Relaxed structures: In0.6875Ga0.3125As/In0.6875Al0.3125As on GaSb(001)

Each layer is strained to the substrate's lattice, and an alloy is one quasirandom cell.

Bulk In0.6875Ga0.3125As, strained in its (001) plane (16 As, 5 Ga and 11 In atoms), relaxed in r2SCAN+rVV10:
32
Lattice="8.6394 0 0 0 8.6394 0 0 0 11.5633" pbc="T T T"
In 4.339 4.337 0.64
In 8.622 4.338 0.635
Ga 4.34 8.624 0.645
In 8.622 8.619 0.643
As 2.273 0.002 2.053
As 2.16 4.316 2.108
As 6.481 4.324 2.142
As 6.368 8.628 2.085
In 2.201 2.158 3.614
In 6.44 2.156 3.626
In 2.204 6.48 3.603
In 6.442 6.48 3.614
As 0.004 2.151 5.086
As 8.635 6.489 5.052
As 4.317 2.263 5.207
As 4.332 6.378 5.174
Ga 4.332 4.34 6.601
In 8.62 4.339 6.584
In 4.338 8.623 6.582
In 8.619 8.622 6.575
As 2.262 4.418 7.985
As 2.158 8.543 8.032
As 6.479 0.002 8.11
As 6.371 4.32 8.062
In 2.193 2.161 9.396
Ga 6.441 2.154 9.406
Ga 2.196 6.485 9.385
Ga 6.446 6.486 9.396
As 0.003 6.468 10.649
As 8.539 2.168 10.726
As 4.414 2.063 10.837
As 4.321 6.575 10.76

A superlattice of the two layers (6 Al, 48 As, 6 Ga and 36 In atoms), relaxed in r2SCAN:
96
Lattice="8.6394 0 0 0 8.6394 0 0 0 34.6635" pbc="T T T"
In 0.011 4.309 0.65
Ga 4.313 0.006 0.743
In 4.311 4.309 0.698
In 0.011 0.008 0.768
As 6.364 0.014 2.141
As 6.492 4.302 2.144
As 2.28 0.008 2.169
As 2.15 4.311 2.174
In 6.442 6.469 3.616
In 2.201 2.168 3.687
In 6.44 2.168 3.675
In 2.203 6.47 3.665
As 8.637 2.154 5.129
As 8.62 6.488 5.074
As 4.347 6.373 5.198
As 4.324 2.269 5.251
Ga 4.341 4.345 6.623
In 8.612 4.344 6.601
In 4.343 8.62 6.603
In 8.61 8.618 6.596
As 2.262 4.419 7.978
As 2.155 8.542 8.041
As 6.479 0.003 8.13
As 6.372 4.321 8.066
In 2.19 2.172 9.39
Ga 6.441 2.167 9.405
Ga 2.194 6.473 9.373
Ga 6.446 6.476 9.389
As 0.001 6.439 10.626
As 8.536 2.198 10.715
As 4.32 6.56 10.733
As 4.415 2.077 10.821
Ga 4.343 8.616 12.145
In 8.618 8.613 12.117
In 4.342 4.344 12.2
In 8.613 4.346 12.228
As 2.256 8.635 13.497
As 6.384 8.611 13.549
As 2.175 4.321 13.68
As 6.46 4.338 13.737
In 2.204 2.098 15.092
In 6.436 2.096 15.115
In 2.205 6.538 15.103
In 6.436 6.537 15.163
As 0.008 2.114 16.542
As 0.017 6.521 16.57
As 4.311 2.037 16.671
As 4.303 6.599 16.699
In 0.011 4.309 17.995
In 4.31 4.309 18.042
In 0.01 0.007 18.112
Al 4.31 0.007 18.085
As 2.28 0.008 19.507
As 6.361 0.015 19.477
As 2.149 4.311 19.52
As 6.491 4.303 19.488
In 2.2 2.165 21.031
In 6.442 2.165 21.015
In 2.202 6.474 21.008
In 6.443 6.473 20.958
As 8.62 6.488 22.419
As 8.636 2.154 22.472
As 4.347 6.372 22.54
As 4.326 2.267 22.592
In 8.612 4.343 23.945
In 4.346 8.619 23.945
In 8.611 8.619 23.94
Al 4.342 4.342 23.954
As 2.268 4.426 25.311
As 6.366 4.323 25.408
As 2.157 8.538 25.386
As 6.481 0.001 25.484
In 2.197 2.177 26.718
Al 6.447 2.171 26.726
Al 2.194 6.47 26.712
Al 6.449 6.471 26.719
As 0.001 6.44 27.935
As 8.539 2.199 28.031
As 4.323 6.568 28.047
As 4.427 2.074 28.144
In 8.62 8.613 29.435
In 4.343 4.346 29.514
In 8.617 4.347 29.546
Al 4.342 8.617 29.469
As 2.257 8.634 30.811
As 6.385 8.612 30.863
As 2.178 4.323 30.999
As 6.461 4.338 31.054
In 2.202 2.096 32.408
In 6.441 2.094 32.431
In 2.203 6.541 32.421
In 6.442 6.54 32.48
As 0.01 2.115 33.861
As 0.018 6.521 33.89
As 4.312 2.038 33.984
As 4.306 6.597 34.012
